Relaxed structures from a DFT study of W at the coincidence interface of Ru(0001) with Ti(0001)

They can include metastable forms and reference structures, such as a clean host or a free molecule. Learned potentials proposed many of the starting structures, and made any amorphous part.

A periodic cell (Ru95Ti52W), relaxed in r2SCAN with the first 29 atoms held:
148
Lattice="10.8168 0 0 -5.4084 9.3676 0 -5.4084 3.1225 21.8611" pbc="T T T"
Ti -4.581 6.018 18.827
Ti 5.49 3.174 18.908
Ti -2.504 3.744 18.884
Ti 0.239 4.628 18.886
Ti 3.228 5.356 18.884
Ti -1.746 6.794 18.908
Ti 1.175 7.486 18.897
Ti -6.671 8.085 18.908
Ti -3.651 8.953 18.884
Ti -0.779 9.666 18.897
Ti -8.731 10.269 18.897
Ti -5.787 10.888 18.886
Ti -2.787 11.906 18.886
Ru 3.575 4.398 21.034
Ru -4.574 4.484 21.018
Ru -1.848 4.523 21.034
Ru -5.912 6.779 21.018
Ru -3.257 6.791 21.018
Ru -0.455 6.775 21.002
Ru 2.245 6.794 21.012
Ru -4.653 9.132 21.034
Ru -1.913 9.085 21.012
Ru 0.827 9.14 21.046
Ru -7.3 9.213 21.002
Ru -0.58 11.433 21.002
Ru -8.667 11.541 21.012
Ru 0.93 4.431 21.095
Ru -3.303 11.407 21.095
Ru -5.962 11.584 21.095
Ru -0.525 2.112 1.32
Ru 2.182 2.116 1.318
Ru 4.905 2.117 1.341
Ru 7.613 2.126 1.346
Ru 3.546 4.439 1.312
Ru -1.868 4.477 1.309
Ru 0.827 4.458 1.319
Ru 6.255 4.456 1.309
Ru -3.236 6.815 1.309
Ru -0.535 6.818 1.341
Ru 2.178 6.775 1.348
Ru 4.875 6.784 1.309
Ru -4.605 9.138 1.309
Ru 3.525 9.122 1.34
Ru -1.895 9.158 1.348
Ru 0.828 9.142 1.364
Ru 0.828 1.336 3.433
Ru 3.534 1.347 3.43
Ru 6.24 1.346 3.447
Ru 8.951 1.335 3.438
Ru -0.523 3.676 3.433
Ru 2.181 3.676 3.434
Ru 4.889 3.681 3.43
Ru 7.598 3.686 3.433
Ru -1.886 6.021 3.421
Ru 0.828 6.013 3.431
Ru 3.535 6.007 3.436
Ru 6.237 6.019 3.438
Ru 2.185 8.346 3.448
Ru -3.24 8.36 3.423
Ru 4.885 8.355 3.429
Ru -0.533 8.363 3.462
Ru -0.521 2.116 5.592
Ru 2.183 2.115 5.591
Ru 4.877 2.104 5.594
Ru 7.588 2.111 5.594
Ru -1.871 4.45 5.585
Ru 6.233 4.449 5.571
Ru 0.83 4.457 5.59
Ru 3.525 4.457 5.587
Ru -3.213 6.8 5.571
Ru -0.51 6.791 5.59
Ru 2.179 6.805 5.598
Ru 4.884 6.808 5.573
Ru -4.573 9.149 5.583
Ru -1.873 9.145 5.592
Ru 0.835 9.143 5.593
Ru 3.532 9.152 5.59
Ru 0.835 1.332 7.705
Ru 3.532 1.325 7.717
Ru -1.887 1.351 7.715
Ru 6.225 1.352 7.717
Ru -3.245 3.672 7.684
Ru -0.523 3.679 7.705
Ru 2.181 3.678 7.707
Ru 4.864 3.664 7.68
Ru -4.573 6.019 7.663
Ru -1.87 5.998 7.679
Ru 0.867 6.014 7.717
Ru 3.54 6.038 7.689
Ru -3.227 8.335 7.684
Ru -5.927 8.388 7.677
Ru 2.208 8.365 7.717
W -0.515 8.346 7.756
Ru 6.14 4.486 9.79
Ru -3.195 6.704 9.8
Ru 4.96 6.874 9.788
Ru -0.49 2.125 9.862
Ru 2.163 2.136 9.873
Ru 4.831 2.117 9.887
Ru 7.526 2.14 9.892
Ru -1.904 4.389 9.857
Ru 0.825 4.42 9.877
Ru 3.494 4.512 9.851
Ru -0.499 6.708 9.89
Ru 2.232 6.852 9.906
Ru -1.86 9.081 9.906
Ru 0.847 9.148 9.862
Ru -4.508 9.152 9.857
Ru 3.578 9.197 9.885
Ti -2.011 2.121 11.978
Ti 3.829 3.554 12.009
Ti -3.997 4.283 12.005
Ti -1.234 5.153 12.014
Ti 1.587 5.736 11.989
Ti 4.443 6.378 11.999
Ti -3.383 7.373 12.017
Ti -0.426 8.029 11.96
Ti 2.441 8.622 12.006
Ti -5.511 9.329 12.004
Ti -2.504 10.183 11.995
Ti 0.472 10.805 12.022
Ti 0.838 2.886 12.064
Ti 2.515 2.437 14.331
Ti 5.412 3.154 14.294
Ti -2.467 3.821 14.303
Ti 0.389 4.58 14.332
Ti 3.279 5.285 14.305
Ti -4.585 6.013 14.264
Ti -1.674 6.75 14.284
Ti 1.228 7.455 14.284
Ti -6.654 8.159 14.287
Ti -3.743 8.953 14.311
Ti -0.843 9.622 14.287
Ti 2.092 10.343 14.291
Ti -5.825 11.034 14.324
Ti 0.826 2.892 16.63
Ti 3.788 3.634 16.588
Ti -4.136 4.328 16.565
Ti -1.291 5.095 16.584
Ti 1.65 5.768 16.604
Ti -6.262 6.475 16.564
Ti -3.338 7.247 16.56
Ti -0.432 7.94 16.608
Ti 2.494 8.647 16.608
Ti -5.427 9.333 16.584
Ti -2.502 10.12 16.609
Ti 0.417 10.829 16.609
Ti -7.474 11.539 16.605

A periodic cell (Ru95Ti52W), relaxed in r2SCAN with the first 29 atoms held:
148
Lattice="10.8168 0 0 -5.4084 9.3676 0 -5.4084 3.1225 21.8611" pbc="T T T"
Ti -4.581 6.018 18.827
Ti 5.49 3.174 18.908
Ti -2.504 3.744 18.884
Ti 0.239 4.628 18.886
Ti 3.228 5.356 18.884
Ti -1.746 6.794 18.908
Ti 1.175 7.486 18.897
Ti -6.671 8.085 18.908
Ti -3.651 8.953 18.884
Ti -0.779 9.666 18.897
Ti -8.731 10.269 18.897
Ti -5.787 10.888 18.886
Ti -2.787 11.906 18.886
Ru 3.575 4.398 21.034
Ru -4.574 4.484 21.018
Ru -1.848 4.523 21.034
Ru -5.912 6.779 21.018
Ru -3.257 6.791 21.018
Ru -0.455 6.775 21.002
Ru 2.245 6.794 21.012
Ru -4.653 9.132 21.034
Ru -1.913 9.085 21.012
Ru 0.827 9.14 21.046
Ru -7.3 9.213 21.002
Ru -0.58 11.433 21.002
Ru -8.667 11.541 21.012
Ru 0.93 4.431 21.095
Ru -3.303 11.407 21.095
Ru -5.962 11.584 21.095
Ru -0.525 2.111 1.321
Ru 2.184 2.115 1.318
Ru 4.906 2.118 1.339
Ru 7.614 2.124 1.347
Ru 3.546 4.439 1.311
Ru -1.868 4.478 1.312
Ru 0.828 4.46 1.319
Ru 6.254 4.457 1.306
Ru -3.236 6.816 1.309
Ru -0.536 6.817 1.341
Ru 2.177 6.773 1.346
Ru 4.875 6.783 1.306
Ru -4.604 9.138 1.314
Ru 3.525 9.123 1.343
Ru -1.895 9.156 1.349
Ru 0.828 9.143 1.363
Ru 0.83 1.331 3.426
Ru 3.53 1.344 3.438
Ru 6.243 1.338 3.448
Ru 8.95 1.335 3.449
Ru -0.526 3.681 3.424
Ru 2.183 3.677 3.433
Ru 4.889 3.682 3.428
Ru 7.602 3.689 3.426
Ru -1.88 6.021 3.43
Ru 0.824 6.012 3.438
Ru 3.536 6.006 3.433
Ru 6.239 6.019 3.437
Ru -3.239 8.365 3.435
Ru 2.179 8.353 3.446
Ru 4.891 8.357 3.422
Ru -0.533 8.362 3.457
Ru -0.514 2.119 5.588
Ru 2.183 2.114 5.589
Ru 4.88 2.108 5.59
Ru 7.587 2.116 5.597
Ru -1.869 4.447 5.589
Ru 0.831 4.458 5.588
Ru 3.527 4.458 5.586
Ru 6.235 4.451 5.569
Ru -3.215 6.799 5.573
Ru -0.509 6.797 5.592
Ru 2.183 6.805 5.593
Ru 4.884 6.809 5.567
Ru -1.867 9.142 5.597
Ru 0.835 9.144 5.589
Ru 3.534 9.149 5.591
Ru -4.575 9.15 5.588
Ru 0.846 1.325 7.71
Ru 3.528 1.317 7.716
Ru 6.214 1.328 7.721
Ru -3.244 3.695 7.688
Ru -0.523 3.693 7.707
Ru 2.185 3.681 7.703
Ru 4.868 3.669 7.676
Ru -4.577 6.021 7.661
Ru -1.852 6.003 7.679
Ru 0.858 6.024 7.712
Ru 3.545 6.039 7.682
Ru -3.215 8.349 7.688
Ru -0.509 8.349 7.719
Ru -5.915 8.38 7.681
Ru 2.182 8.371 7.717
W -1.883 1.359 7.756
Ru 6.135 4.488 9.797
Ru -3.194 6.701 9.79
Ru 4.964 6.873 9.794
Ru 0.835 9.144 9.85
Ru -0.479 2.131 9.903
Ru 2.173 2.141 9.866
Ru 4.818 2.128 9.878
Ru 7.5 2.148 9.902
Ru -1.903 4.389 9.866
Ru 0.833 4.438 9.869
Ru 3.497 4.515 9.85
Ru -0.487 6.742 9.87
Ru 2.24 6.848 9.891
Ru -1.86 9.069 9.886
Ru -4.511 9.151 9.87
Ru 3.566 9.191 9.9
Ti -2.009 2.096 11.977
Ti 3.83 3.561 12.009
Ti -4.002 4.288 12.011
Ti -1.247 5.163 12.007
Ti 1.574 5.741 11.979
Ti 4.444 6.382 11.998
Ti -3.378 7.389 12.002
Ti -0.436 8.013 11.991
Ti 2.431 8.608 12.009
Ti -5.491 9.342 12.032
Ti -2.491 10.193 11.982
Ti 0.468 10.79 12.005
Ti 0.822 2.903 12.056
Ti 2.502 2.435 14.324
Ti 5.412 3.143 14.289
Ti -2.465 3.819 14.307
Ti 0.389 4.582 14.328
Ti 3.277 5.29 14.302
Ti -4.586 6.023 14.259
Ti -1.687 6.742 14.283
Ti 1.228 7.449 14.287
Ti -6.661 8.161 14.289
Ti -3.731 8.945 14.313
Ti -0.843 9.631 14.284
Ti 2.087 10.34 14.287
Ti -5.82 11.046 14.336
Ti 0.829 2.898 16.631
Ti 3.785 3.632 16.583
Ti -4.138 4.33 16.561
Ti -1.289 5.092 16.582
Ti 1.651 5.768 16.605
Ti -6.263 6.477 16.562
Ti -3.34 7.244 16.563
Ti -0.435 7.941 16.609
Ti 2.494 8.648 16.609
Ti -5.425 9.33 16.586
Ti -2.504 10.123 16.606
Ti 0.421 10.829 16.609
Ti -7.479 11.538 16.605

A periodic cell (Ru95Ti52W), relaxed in r2SCAN with the first 29 atoms held:
148
Lattice="10.8168 0 0 -5.4084 9.3676 0 -5.4084 3.1225 21.8611" pbc="T T T"
Ti -4.581 6.018 18.827
Ti 5.49 3.174 18.908
Ti -2.504 3.744 18.884
Ti 0.239 4.628 18.886
Ti 3.228 5.356 18.884
Ti -1.746 6.794 18.908
Ti 1.175 7.486 18.897
Ti -6.671 8.085 18.908
Ti -3.651 8.953 18.884
Ti -0.779 9.666 18.897
Ti -8.731 10.269 18.897
Ti -5.787 10.888 18.886
Ti -2.787 11.906 18.886
Ru 3.575 4.398 21.034
Ru -4.574 4.484 21.018
Ru -1.848 4.523 21.034
Ru -5.912 6.779 21.018
Ru -3.257 6.791 21.018
Ru -0.455 6.775 21.002
Ru 2.245 6.794 21.012
Ru -4.653 9.132 21.034
Ru -1.913 9.085 21.012
Ru 0.827 9.14 21.046
Ru -7.3 9.213 21.002
Ru -0.58 11.433 21.002
Ru -8.667 11.541 21.012
Ru 0.93 4.431 21.095
Ru -3.303 11.407 21.095
Ru -5.962 11.584 21.095
Ru -0.526 2.115 1.322
Ru 2.181 2.117 1.321
Ru 4.903 2.119 1.342
Ru 7.61 2.128 1.349
Ru 3.542 4.441 1.31
Ru -1.871 4.48 1.31
Ru 0.826 4.461 1.318
Ru 6.253 4.457 1.311
Ru -3.239 6.817 1.31
Ru -0.538 6.82 1.338
Ru 2.175 6.776 1.347
Ru 4.871 6.787 1.306
Ru -4.605 9.14 1.312
Ru 3.522 9.122 1.34
Ru -1.897 9.158 1.348
Ru 0.825 9.143 1.362
Ru 0.824 1.339 3.435
Ru 3.525 1.346 3.44
Ru 8.951 1.339 3.433
Ru -0.526 3.675 3.422
Ru 2.177 3.679 3.435
Ru 4.882 3.68 3.421
Ru 7.593 3.687 3.444
Ru -1.89 6.027 3.419
Ru 0.82 6.016 3.437
Ru 3.529 6.01 3.433
Ru 6.236 6.027 3.428
Ru -3.243 8.369 3.436
Ru 4.882 8.359 3.429
Ru 6.234 1.347 3.45
Ru -0.538 8.366 3.455
Ru 2.18 8.353 3.455
Ru -0.532 2.124 5.594
Ru 2.176 2.122 5.593
Ru 4.873 2.115 5.594
Ru 7.58 2.113 5.597
Ru -1.872 4.459 5.581
Ru 0.823 4.461 5.588
Ru 3.521 4.461 5.586
Ru 6.221 4.456 5.574
Ru -3.224 6.8 5.57
Ru -0.519 6.8 5.588
Ru 2.174 6.808 5.596
Ru 4.877 6.813 5.567
Ru -1.873 9.146 5.599
Ru 0.825 9.147 5.586
Ru -4.579 9.155 5.587
Ru 3.526 9.159 5.589
Ru 0.819 1.345 7.707
Ru 3.521 1.324 7.719
Ru 6.202 1.334 7.723
Ru -1.883 1.354 7.72
W -3.251 3.689 7.725
Ru -0.525 3.678 7.707
Ru 2.173 3.688 7.707
Ru 4.846 3.663 7.69
Ru -4.586 6.04 7.667
Ru -1.869 6.026 7.679
Ru 0.841 6.028 7.714
Ru 3.536 6.041 7.683
Ru -3.224 8.35 7.684
Ru -5.937 8.396 7.671
Ru -0.518 8.351 7.716
Ru 2.184 8.383 7.716
Ru 6.09 4.518 9.83
Ru -3.217 6.711 9.791
Ru 4.936 6.898 9.79
Ru 0.824 9.139 9.845
Ru -4.514 9.16 9.85
Ru -0.509 2.137 9.89
Ru 2.152 2.146 9.867
Ru 4.821 2.122 9.89
Ru 7.505 2.14 9.91
Ru -1.931 4.405 9.877
Ru 0.811 4.441 9.864
Ru 3.465 4.524 9.862
Ru -0.504 6.747 9.883
Ru 2.227 6.851 9.883
Ru -1.867 9.072 9.882
Ru 3.56 9.204 9.876
Ti -1.967 2.103 12.003
Ti 3.871 3.545 12.007
Ti -3.932 4.217 11.992
Ti -1.196 5.14 12.011
Ti 1.598 5.73 11.986
Ti 4.48 6.351 11.996
Ti -3.336 7.371 12.006
Ti -0.407 8 11.998
Ti 2.459 8.596 11.989
Ti -5.485 9.314 12.003
Ti -2.47 10.183 11.981
Ti 0.491 10.77 12.01
Ti 0.874 2.885 12.064
Ti 2.539 2.423 14.33
Ti 5.439 3.133 14.293
Ti -2.438 3.819 14.31
Ti 0.407 4.567 14.33
Ti 3.295 5.271 14.305
Ti -4.566 5.995 14.261
Ti -1.66 6.725 14.286
Ti 1.256 7.445 14.285
Ti -6.636 8.148 14.281
Ti -3.716 8.936 14.304
Ti -0.824 9.614 14.289
Ti 2.111 10.324 14.283
Ti -5.788 11.023 14.334
Ti 0.841 2.891 16.632
Ti 3.799 3.625 16.585
Ti -4.125 4.325 16.561
Ti -1.278 5.086 16.591
Ti 1.659 5.762 16.605
Ti -6.253 6.469 16.56
Ti -3.332 7.236 16.557
Ti -0.423 7.935 16.611
Ti 2.507 8.642 16.607
Ti -5.415 9.321 16.584
Ti -2.495 10.112 16.607
Ti 0.431 10.821 16.608
Ti -7.466 11.531 16.605

A periodic cell (Ru95Ti52W), relaxed in r2SCAN with the first 29 atoms held:
148
Lattice="10.8168 0 0 -5.4084 9.3676 0 -5.4084 3.1225 21.8611" pbc="T T T"
Ti -4.581 6.018 18.827
Ti 5.49 3.174 18.908
Ti -2.504 3.744 18.884
Ti 0.239 4.628 18.886
Ti 3.228 5.356 18.884
Ti -1.746 6.794 18.908
Ti 1.175 7.486 18.897
Ti -6.671 8.085 18.908
Ti -3.651 8.953 18.884
Ti -0.779 9.666 18.897
Ti -8.731 10.269 18.897
Ti -5.787 10.888 18.886
Ti -2.787 11.906 18.886
Ru 3.575 4.398 21.034
Ru -4.574 4.484 21.018
Ru -1.848 4.523 21.034
Ru -5.912 6.779 21.018
Ru -3.257 6.791 21.018
Ru -0.455 6.775 21.002
Ru 2.245 6.794 21.012
Ru -4.653 9.132 21.034
Ru -1.913 9.085 21.012
Ru 0.827 9.14 21.046
Ru -7.3 9.213 21.002
Ru -0.58 11.433 21.002
Ru -8.667 11.541 21.012
Ru 0.93 4.431 21.095
Ru -3.303 11.407 21.095
Ru -5.962 11.584 21.095
Ru -0.524 2.111 1.32
Ru 2.181 2.114 1.322
Ru 4.907 2.117 1.339
Ru 7.611 2.124 1.347
Ru 3.548 4.439 1.309
Ru -1.868 4.479 1.308
Ru 0.826 4.458 1.322
Ru 6.255 4.455 1.307
Ru -3.236 6.815 1.307
Ru -0.536 6.816 1.341
Ru 2.177 6.774 1.348
Ru 4.874 6.782 1.306
Ru -4.603 9.14 1.312
Ru 3.523 9.122 1.342
Ru -1.896 9.155 1.348
Ru 0.828 9.141 1.364
Ru 0.827 1.334 3.445
Ru 3.53 1.338 3.431
Ru 8.95 1.328 3.432
Ru -0.52 3.679 3.426
Ru 2.178 3.679 3.425
Ru 4.89 3.681 3.427
Ru 7.598 3.685 3.432
Ru -1.881 6.019 3.429
Ru 0.823 6.012 3.44
Ru 3.534 6.006 3.433
Ru 6.238 6.018 3.435
Ru -3.235 8.366 3.427
Ru 4.881 8.356 3.42
Ru 6.244 1.342 3.455
Ru -0.533 8.362 3.456
Ru 2.183 8.35 3.456
Ru -0.526 2.12 5.588
Ru 2.187 2.117 5.589
Ru 4.878 2.107 5.588
Ru 7.589 2.109 5.594
Ru -1.868 4.449 5.586
Ru 6.233 4.45 5.567
Ru 0.832 4.454 5.591
Ru 3.525 4.457 5.583
Ru -3.215 6.8 5.568
Ru -0.51 6.795 5.593
Ru 2.182 6.804 5.598
Ru 4.883 6.808 5.566
Ru -4.573 9.145 5.591
Ru -1.87 9.141 5.597
Ru 0.829 9.141 5.59
Ru 3.537 9.154 5.593
Ru -1.896 1.342 7.719
W 0.83 1.334 7.747
Ru 3.541 1.306 7.716
Ru 6.222 1.338 7.717
Ru -3.242 3.672 7.681
Ru -0.521 3.69 7.708
Ru 2.183 3.693 7.71
Ru 4.864 3.667 7.672
Ru -4.574 6.021 7.657
Ru -1.855 6.005 7.678
Ru 0.855 6.017 7.716
Ru 3.545 6.035 7.683
Ru -3.201 8.34 7.693
Ru -0.514 8.344 7.719
Ru -5.939 8.377 7.678
Ru 2.196 8.376 7.718
Ru 6.147 4.481 9.778
Ru -3.196 6.696 9.798
Ru 4.968 6.865 9.786
Ru 0.833 9.14 9.84
Ru -0.518 2.123 9.897
Ru 4.827 2.126 9.875
Ru 7.525 2.142 9.888
Ru 2.198 2.159 9.894
Ru -1.908 4.394 9.851
Ru 0.824 4.422 9.889
Ru 3.5 4.515 9.852
Ru -0.487 6.74 9.873
Ru 2.241 6.847 9.886
Ru -4.503 9.127 9.894
Ru -1.857 9.079 9.895
Ru 3.584 9.191 9.889
Ti -2.014 2.142 11.994
Ti 3.832 3.563 12.012
Ti -4.006 4.293 12.003
Ti -1.255 5.17 12.004
Ti 1.573 5.744 11.976
Ti 4.437 6.399 11.995
Ti -3.375 7.388 12.013
Ti -0.433 8.009 11.988
Ti 2.426 8.628 11.991
Ti -5.509 9.352 12.035
Ti -2.491 10.181 12.011
Ti 0.475 10.795 11.989
Ti 0.841 2.88 12.066
Ti 2.511 2.443 14.335
Ti 5.413 3.145 14.284
Ti -2.471 3.832 14.309
Ti 0.385 4.585 14.326
Ti 3.277 5.287 14.302
Ti -4.589 6.021 14.259
Ti -1.684 6.75 14.284
Ti 1.232 7.454 14.281
Ti -6.666 8.167 14.287
Ti -3.74 8.95 14.318
Ti -0.831 9.629 14.288
Ti 2.087 10.344 14.283
Ti -5.824 11.048 14.339
Ti 0.828 2.901 16.631
Ti 3.79 3.635 16.586
Ti -4.141 4.333 16.562
Ti -1.287 5.095 16.583
Ti 1.649 5.769 16.602
Ti -6.263 6.481 16.561
Ti -3.341 7.244 16.563
Ti -0.433 7.943 16.61
Ti 2.492 8.651 16.608
Ti -5.428 9.334 16.588
Ti -2.502 10.122 16.609
Ti 0.42 10.834 16.608
Ti -7.479 11.539 16.608

A periodic cell (Ru95Ti52W), relaxed in r2SCAN with the first 29 atoms held:
148
Lattice="10.8168 0 0 -5.4084 9.3676 0 -5.4084 3.1225 21.8611" pbc="T T T"
Ti -4.581 6.018 18.827
Ti 5.49 3.174 18.908
Ti -2.504 3.744 18.884
Ti 0.239 4.628 18.886
Ti 3.228 5.356 18.884
Ti -1.746 6.794 18.908
Ti 1.175 7.486 18.897
Ti -6.671 8.085 18.908
Ti -3.651 8.953 18.884
Ti -0.779 9.666 18.897
Ti -8.731 10.269 18.897
Ti -5.787 10.888 18.886
Ti -2.787 11.906 18.886
Ru 3.575 4.398 21.034
Ru -4.574 4.484 21.018
Ru -1.848 4.523 21.034
Ru -5.912 6.779 21.018
Ru -3.257 6.791 21.018
Ru -0.455 6.775 21.002
Ru 2.245 6.794 21.012
Ru -4.653 9.132 21.034
Ru -1.913 9.085 21.012
Ru 0.827 9.14 21.046
Ru -7.3 9.213 21.002
Ru -0.58 11.433 21.002
Ru -8.667 11.541 21.012
Ru 0.93 4.431 21.095
Ru -3.303 11.407 21.095
Ru -5.962 11.584 21.095
Ru -0.523 2.116 1.321
Ru 2.187 2.119 1.318
Ru 4.908 2.12 1.341
Ru 7.614 2.128 1.347
Ru 3.548 4.441 1.309
Ru -1.866 4.481 1.311
Ru 0.828 4.461 1.321
Ru 6.257 4.457 1.306
Ru -3.235 6.818 1.311
Ru -0.534 6.819 1.342
Ru 2.179 6.777 1.349
Ru 4.877 6.788 1.311
Ru -4.602 9.14 1.313
Ru 3.526 9.124 1.341
Ru -1.892 9.16 1.346
Ru 0.829 9.144 1.361
Ru 0.829 1.345 3.426
Ru 3.535 1.349 3.437
Ru 8.958 1.343 3.431
Ru -0.518 3.682 3.435
Ru 2.185 3.681 3.434
Ru 4.893 3.685 3.427
Ru 7.602 3.689 3.434
Ru -1.877 6.025 3.43
Ru 0.827 6.016 3.441
Ru 3.533 6.014 3.423
Ru 6.246 6.025 3.429
Ru -3.233 8.365 3.427
Ru 2.186 8.351 3.448
Ru 4.888 8.361 3.439
Ru 6.247 1.348 3.454
Ru -0.53 8.367 3.455
Ru -0.515 2.122 5.592
Ru 2.189 2.124 5.59
Ru 4.884 2.116 5.591
Ru 7.593 2.118 5.595
Ru -1.864 4.457 5.587
Ru 0.838 4.464 5.592
Ru 3.532 4.469 5.584
Ru 6.239 4.461 5.565
Ru -3.212 6.809 5.571
Ru -0.503 6.804 5.593
Ru 2.194 6.813 5.6
Ru 4.89 6.81 5.573
Ru -1.864 9.148 5.594
Ru 0.837 9.148 5.588
Ru -4.562 9.159 5.585
Ru 3.536 9.161 5.595
Ru 3.534 1.324 7.712
Ru 6.231 1.345 7.716
Ru -1.88 1.381 7.716
Ru 0.838 1.362 7.709
Ru -3.241 3.684 7.681
Ru -0.515 3.683 7.707
Ru 2.196 3.693 7.704
Ru 4.874 3.682 7.673
Ru -4.556 6.027 7.668
Ru -1.849 6.015 7.676
Ru 0.867 6.032 7.715
Ru 3.545 6.046 7.692
Ru -3.196 8.345 7.695
W -5.923 8.397 7.72
Ru -0.506 8.356 7.716
Ru 2.187 8.375 7.724
Ru -1.895 4.403 9.843
Ru 6.151 4.497 9.782
Ru -3.178 6.714 9.804
Ru 4.981 6.903 9.842
Ru 0.839 9.155 9.847
Ru -0.482 2.131 9.889
Ru 4.833 2.138 9.874
Ru 2.186 2.16 9.861
Ru 7.519 2.158 9.884
Ru 0.835 4.434 9.868
Ru 3.51 4.527 9.863
Ru -0.478 6.746 9.869
Ru 2.248 6.862 9.903
Ru -1.84 9.083 9.891
Ru -4.458 9.19 9.881
Ru 3.556 9.211 9.894
Ti -2.031 2.106 11.984
Ti 3.805 3.541 12.011
Ti -4.017 4.259 12
Ti -1.26 5.147 12.002
Ti 1.56 5.72 11.979
Ti 4.421 6.347 12.019
Ti -3.406 7.355 12.021
Ti -0.451 7.988 11.99
Ti 2.411 8.589 12.017
Ti -5.563 9.266 11.988
Ti -2.51 10.178 11.987
Ti 0.461 10.77 11.992
Ti 0.809 2.854 12.059
Ti 2.495 2.419 14.33
Ti 5.399 3.125 14.282
Ti -2.482 3.806 14.303
Ti 0.369 4.556 14.325
Ti 3.256 5.261 14.316
Ti -4.606 5.994 14.264
Ti -1.697 6.724 14.289
Ti 1.212 7.424 14.288
Ti -6.673 8.138 14.289
Ti -3.759 8.94 14.302
Ti -0.855 9.608 14.282
Ti 2.069 10.322 14.284
Ti -5.839 11.012 14.328
Ti 0.821 2.886 16.629
Ti 3.785 3.619 16.588
Ti -4.145 4.318 16.56
Ti -1.297 5.082 16.582
Ti 1.638 5.755 16.606
Ti -6.272 6.467 16.569
Ti -3.349 7.239 16.56
Ti -0.44 7.934 16.61
Ti 2.487 8.638 16.61
Ti -5.43 9.321 16.583
Ti -2.512 10.108 16.605
Ti 0.411 10.821 16.608
Ti -7.484 11.528 16.604

A periodic cell (Ru95Ti52W), relaxed in r2SCAN with the first 29 atoms held:
148
Lattice="10.8168 0 0 -5.4084 9.3676 0 -5.4084 3.1225 21.8611" pbc="T T T"
Ti -4.581 6.018 18.827
Ti 5.49 3.174 18.908
Ti -2.504 3.744 18.884
Ti 0.239 4.628 18.886
Ti 3.228 5.356 18.884
Ti -1.746 6.794 18.908
Ti 1.175 7.486 18.897
Ti -6.671 8.085 18.908
Ti -3.651 8.953 18.884
Ti -0.779 9.666 18.897
Ti -8.731 10.269 18.897
Ti -5.787 10.888 18.886
Ti -2.787 11.906 18.886
Ru 3.575 4.398 21.034
Ru -4.574 4.484 21.018
Ru -1.848 4.523 21.034
Ru -5.912 6.779 21.018
Ru -3.257 6.791 21.018
Ru -0.455 6.775 21.002
Ru 2.245 6.794 21.012
Ru -4.653 9.132 21.034
Ru -1.913 9.085 21.012
Ru 0.827 9.14 21.046
Ru -7.3 9.213 21.002
Ru -0.58 11.433 21.002
Ru -8.667 11.541 21.012
Ru 0.93 4.431 21.095
Ru -3.303 11.407 21.095
Ru -5.962 11.584 21.095
Ru -0.524 2.112 1.321
Ru 2.183 2.115 1.32
Ru 4.906 2.116 1.339
Ru 7.613 2.123 1.347
Ru 3.546 4.439 1.312
Ru -1.867 4.478 1.312
Ru 0.827 4.458 1.321
Ru 6.255 4.455 1.309
Ru -3.236 6.815 1.309
Ru -0.535 6.816 1.339
Ru 2.176 6.774 1.347
Ru 4.875 6.784 1.31
Ru -4.604 9.138 1.312
Ru 3.523 9.122 1.339
Ru -1.894 9.157 1.347
Ru 0.828 9.141 1.363
Ru 0.828 1.335 3.436
Ru 3.529 1.342 3.438
Ru 8.951 1.334 3.439
Ru -0.522 3.676 3.436
Ru 2.181 3.674 3.436
Ru 4.883 3.681 3.42
Ru 7.605 3.685 3.427
Ru -1.879 6.013 3.42
Ru 0.823 6.01 3.439
Ru 3.533 6 3.427
Ru 6.237 6.018 3.443
Ru -3.243 8.368 3.427
Ru 4.89 8.359 3.421
Ru 6.243 1.34 3.455
Ru -0.532 8.361 3.455
Ru 2.183 8.351 3.455
Ru -0.522 2.115 5.595
Ru 2.183 2.114 5.595
Ru 4.877 2.107 5.587
Ru 7.589 2.11 5.595
Ru 6.234 4.445 5.566
Ru -1.872 4.451 5.588
Ru 0.832 4.457 5.594
Ru 3.529 4.457 5.587
Ru -3.212 6.8 5.567
Ru -0.51 6.794 5.588
Ru 2.182 6.802 5.595
Ru 4.88 6.809 5.567
Ru -4.573 9.144 5.588
Ru -1.87 9.14 5.595
Ru 0.83 9.14 5.59
Ru 3.533 9.152 5.588
Ru -1.888 1.35 7.713
Ru 0.833 1.328 7.708
Ru 3.529 1.312 7.714
Ru 6.222 1.339 7.717
Ru -3.234 3.67 7.688
Ru -0.527 3.678 7.708
Ru 2.187 3.681 7.708
Ru 4.855 3.657 7.685
W -4.577 6.017 7.69
Ru -1.841 6 7.685
Ru 0.854 6.023 7.712
Ru 3.534 6.028 7.687
Ru -0.517 8.341 7.717
Ru -5.93 8.396 7.685
Ru -3.216 8.355 7.689
Ru 2.196 8.372 7.717
Ru 6.138 4.477 9.815
Ru -3.189 6.697 9.818
Ru 4.959 6.875 9.814
Ru 0.832 9.14 9.833
Ru -0.492 2.124 9.867
Ru 2.162 2.135 9.867
Ru 4.819 2.108 9.878
Ru 7.523 2.134 9.892
Ru -1.902 4.393 9.866
Ru 0.825 4.427 9.867
Ru 3.496 4.514 9.867
Ru -0.478 6.742 9.877
Ru 2.236 6.85 9.893
Ru -4.507 9.145 9.868
Ru -1.855 9.071 9.893
Ru 3.566 9.203 9.879
Ti -2.008 2.126 11.981
Ti 3.832 3.56 12.016
Ti -3.99 4.298 12.018
Ti -1.245 5.169 12.013
Ti 1.575 5.746 11.98
Ti 4.444 6.379 12.013
Ti -3.386 7.397 12.017
Ti -0.435 8.013 11.988
Ti 2.435 8.621 11.989
Ti -5.508 9.343 12.015
Ti -2.491 10.197 11.982
Ti 0.479 10.801 11.992
Ti 0.831 2.903 12.06
Ti 2.508 2.437 14.33
Ti 5.415 3.148 14.287
Ti -2.463 3.822 14.312
Ti 0.388 4.589 14.329
Ti 3.273 5.288 14.31
Ti -4.583 6.021 14.268
Ti -1.686 6.747 14.285
Ti 1.233 7.455 14.28
Ti -6.659 8.165 14.284
Ti -3.735 8.954 14.313
Ti -0.84 9.636 14.282
Ti 2.09 10.342 14.281
Ti -5.823 11.043 14.33
Ti 0.828 2.899 16.629
Ti 3.789 3.633 16.585
Ti -4.137 4.331 16.565
Ti -1.289 5.095 16.584
Ti 1.648 5.771 16.604
Ti -6.263 6.479 16.565
Ti -3.34 7.248 16.565
Ti -0.433 7.944 16.607
Ti 2.494 8.649 16.606
Ti -5.425 9.333 16.584
Ti -2.502 10.122 16.606
Ti 0.421 10.831 16.607
Ti -7.477 11.537 16.605
